Relaxed surfaces of CuMg2GaSe4 (I-42m)

Miller indices refer to the conventional cell with roughly a = 5.7 Å, c = 11.9 Å. A slab's termination, or an adsorbate's site, needn't be the most stable one. Unless it was free, the lattice is the bulk crystal's, which may come from another functional.

A (102) slab (6 Cu, 6 Ga, 12 Mg and 24 Se atoms), relaxed in r2SCAN:
48
Lattice="5.781 0 0 0 16.3066 0 0 0 24.6691" pbc="T T F"
Se 4.299 8.098 6.948
Se 4.395 12.318 7.039
Se 4.514 4.133 7.179
Se 4.24 16.186 7.156
Mg 3.184 10.159 7.654
Mg 3.191 2.133 7.793
Cu 3.313 6.133 7.773
Ga 3.243 14.16 7.821
Mg 5.628 8.064 9.058
Ga 5.697 4.131 9.236
Se 1.409 6.032 9.221
Cu 5.558 12.142 9.164
Mg 5.765 16.278 9.241
Se 1.365 14.108 9.257
Se 1.319 2.105 9.421
Se 1.31 10.221 9.355
Se 4.286 3.98 11.236
Se 4.181 12.117 11.199
Cu 2.828 1.998 11.348
Mg 2.847 6.105 11.33
Se 4.296 8.229 11.322
Ga 2.771 10.109 11.305
Se 4.291 0.011 11.356
Mg 2.786 14.255 11.422
Mg 5.677 12.165 13.247
Se 1.405 1.885 13.347
Mg 5.738 4.008 13.339
Cu 5.718 8.115 13.321
Se 1.401 10.102 13.313
Ga 5.661 0.005 13.364
Se 1.395 6.134 13.433
Se 1.291 14.303 13.47
Se 4.209 8.008 15.248
Se 4.201 16.199 15.314
Se 4.299 4.081 15.448
Ga 2.807 5.983 15.433
Mg 2.875 10.142 15.428
Se 4.255 12.312 15.412
Cu 2.668 14.278 15.505
Mg 2.738 2.05 15.612
Ga 0.352 12.26 16.848
Cu 0.422 3.981 16.896
Mg 0.3 7.981 16.876
Mg 0.294 16.261 17.015
Se 1.624 5.98 17.49
Se 1.35 10.234 17.514
Se 1.504 14.102 17.63
Se 1.409 2.016 17.721
